Relaxed structures: In0.8125Al0.1875As0.625Sb0.375/GaAs0.0625Sb0.9375 on InAs(110)

Each layer is strained to the substrate's lattice, and an alloy is one quasirandom cell.

Bulk In0.8125Al0.1875As0.625Sb0.375, strained in its (110) plane (3 Al, 10 As, 13 In and 6 Sb atoms), relaxed in r2SCAN+rVV10:
32
Lattice="8.6069 0 0 0 12.172 0 0 0 8.8327" pbc="T T T"
Al 4.298 6.024 1.009
In 0.013 12.119 1.037
As 2.232 4.692 1.062
As 6.386 4.711 1.071
In 0.017 6.119 1.104
As 6.394 10.664 1.074
Al 4.281 11.96 1.114
As 2.199 10.579 1.171
Sb 4.306 1.468 3.167
Sb 4.221 7.54 3.194
Al 2.068 9.099 3.167
In 6.528 9.113 3.193
Sb 0 1.594 3.287
In 2.197 3.25 3.267
In 6.413 3.257 3.271
As 0.095 7.637 3.257
As 6.478 4.615 5.546
In 0.021 6.169 5.5
Sb 2.115 10.467 5.451
In 4.274 12.169 5.497
In 0.028 0.112 5.636
As 2.139 4.589 5.551
In 4.296 6.086 5.61
Sb 6.486 10.557 5.559
As 0.009 1.578 7.799
In 2.1 3.136 7.771
In 6.504 3.133 7.771
As 8.606 7.563 7.757
In 2.177 9.021 7.85
Sb 4.289 1.432 7.857
As 4.298 7.462 7.863
In 6.422 9.009 7.859

A superlattice of the two layers (6 Al, 22 As, 32 Ga, 26 In and 42 Sb atoms), relaxed in r2SCAN:
128
Lattice="8.6069 0 0 0 12.172 0 0 0 34.8624" pbc="T T T"
As 2.238 4.584 0.996
As 6.377 4.609 1.024
Al 4.297 5.949 1.005
As 6.372 10.595 0.986
In 0.016 12.01 1.028
In 0.017 6.036 1.088
As 2.221 10.505 1.11
Al 4.28 11.939 1.055
Sb 4.307 1.394 3.145
Al 2.072 9.007 3.106
In 6.52 9.018 3.101
In 2.194 3.172 3.231
In 6.414 3.18 3.247
Sb 4.215 7.442 3.192
As 0.095 7.546 3.241
Sb 8.605 1.508 3.269
Sb 2.112 10.383 5.392
As 2.136 4.51 5.517
As 6.482 4.54 5.518
In 0.023 6.097 5.494
Sb 6.491 10.465 5.483
In 4.277 12.077 5.464
In 0.027 0.029 5.625
In 4.296 6.001 5.613
In 6.505 3.046 7.729
In 2.1 3.051 7.73
As 0 7.492 7.743
Sb 4.29 1.347 7.821
As 0.009 1.491 7.795
In 6.424 8.942 7.807
In 2.177 8.951 7.802
As 4.299 7.392 7.852
Al 4.298 5.943 9.825
As 2.232 4.607 9.854
As 6.385 4.627 9.857
In 0.017 6.037 9.916
As 6.395 10.596 9.861
Al 4.284 11.889 9.92
In 0.013 12.056 9.889
As 2.202 10.513 9.953
Al 2.07 9.024 11.932
Sb 4.308 1.374 11.992
In 6.412 3.173 12.05
Sb 4.218 7.463 12.01
In 6.524 9.039 11.973
In 2.197 3.161 12.052
As 0.095 7.574 12.056
Sb 8.605 1.504 12.173
Sb 2.105 10.369 14.22
As 2.137 4.543 14.309
As 6.484 4.584 14.286
In 0.028 6.119 14.308
In 4.272 12.058 14.327
Sb 6.493 10.455 14.361
In 0.029 0.005 14.541
In 4.294 6.038 14.456
In 2.057 3.086 16.5
In 6.551 3.081 16.458
Sb 4.299 1.466 16.592
As 0.005 7.427 16.637
In 2.142 8.956 16.628
As 0.006 1.48 16.713
As 4.3 7.438 16.71
In 6.466 8.938 16.682
Ga 8.606 6.162 18.735
Ga 4.306 0.041 18.792
Ga 0.001 0.19 18.837
Sb 2.121 4.631 18.826
Sb 6.487 4.62 18.802
Ga 4.305 6.106 18.772
Sb 2.119 10.759 18.8
Sb 6.491 10.758 18.829
As 0 1.601 20.91
Sb 4.304 1.596 20.915
Ga 2.055 3.032 20.933
Ga 6.553 3.035 20.923
Sb 4.305 7.703 20.884
Sb 8.605 7.699 20.89
Ga 2.144 9.222 20.939
Ga 6.462 9.223 20.959
Ga 0.001 0.159 22.962
Ga 4.303 6.148 23.02
Ga 0 6.157 23.037
Ga 4.303 0.082 23.067
Sb 2.139 4.617 23.057
Sb 6.468 4.617 23.053
Sb 2.135 10.759 23.073
Sb 6.472 10.763 23.084
Sb 0.001 1.607 25.202
Sb 4.302 1.602 25.222
Ga 2.148 3.128 25.231
Ga 6.458 3.127 25.23
Sb 0 7.68 25.197
Sb 4.303 7.685 25.197
Ga 2.134 9.227 25.234
Ga 6.473 9.226 25.234
Ga 4.302 0.066 27.368
Ga 0.001 0.152 27.434
Sb 2.135 4.624 27.397
Sb 6.472 4.623 27.4
Ga 4.303 6.146 27.366
Ga 0 6.165 27.353
Sb 2.132 10.743 27.409
Sb 6.475 10.747 27.398
As 0 1.601 29.473
Sb 4.301 1.613 29.498
Ga 2.05 3.045 29.53
Ga 6.554 3.042 29.536
Sb 4.303 7.685 29.504
Sb 8.605 7.668 29.517
Ga 6.46 9.205 29.537
Ga 2.145 9.205 29.562
Ga 0 0.178 31.517
Ga 4.304 0.104 31.639
Ga 4.305 6.112 31.612
Sb 2.14 4.592 31.69
Sb 6.463 4.581 31.706
Ga 8.603 6.14 31.67
Sb 2.141 10.774 31.691
Sb 6.466 10.775 31.654
Sb 0.003 1.632 33.737
Sb 4.304 7.632 33.779
Sb 8.602 7.751 33.755
Ga 6.422 9.228 33.809
Sb 4.294 1.508 33.87
Ga 2.182 3.109 33.893
Ga 6.422 3.106 33.927
Ga 2.179 9.22 33.856
